Relaxed crystal structures

NaLaSn (P63/mmc), relaxed in r2SCAN:
{"group": "P6_3/mmc", "cell": {"a": 5.611, "c": 6.743}, "sites": [["Na", "2a", 0, 0, 0], ["La", "2c", "1/3", "2/3", 0.25], ["Sn", "2d", "1/3", "2/3", 0.75]]}

NaLaSb (P63/mmc), relaxed in r2SCAN:
{"group": "P6_3/mmc", "cell": {"a": 5.619, "c": 6.636}, "sites": [["Na", "2a", 0, 0, 0], ["La", "2c", "1/3", "2/3", 0.25], ["Sb", "2d", "1/3", "2/3", 0.75]]}

NaLaSn (P63/mmc), relaxed in r2SCANh:
{"group": "P6_3/mmc", "cell": {"a": 5.608, "c": 6.73}, "sites": [["Na", "2a", 0, 0, 0], ["La", "2c", "1/3", "2/3", 0.25], ["Sn", "2d", "1/3", "2/3", 0.75]]}

ZrAuCd (P63/mmc), relaxed in r2SCAN:
{"group": "P6_3/mmc", "cell": {"a": 4.831, "c": 5.893}, "sites": [["Zr", "2c", "1/3", "2/3", 0.25], ["Au", "2d", "1/3", "2/3", 0.75], ["Cd", "2a", 0, 0, 0]]}

ZrAgCd (P63/mmc), relaxed in r2SCAN:
{"group": "P6_3/mmc", "cell": {"a": 4.837, "c": 5.918}, "sites": [["Zr", "2c", "1/3", "2/3", 0.25], ["Ag", "2d", "1/3", "2/3", 0.75], ["Cd", "2a", 0, 0, 0]]}

ZrPtCd (P63/mmc), relaxed in r2SCAN:
{"group": "P6_3/mmc", "cell": {"a": 4.78, "c": 5.742}, "sites": [["Zr", "2c", "1/3", "2/3", 0.25], ["Pt", "2d", "1/3", "2/3", 0.75], ["Cd", "2a", 0, 0, 0]]}
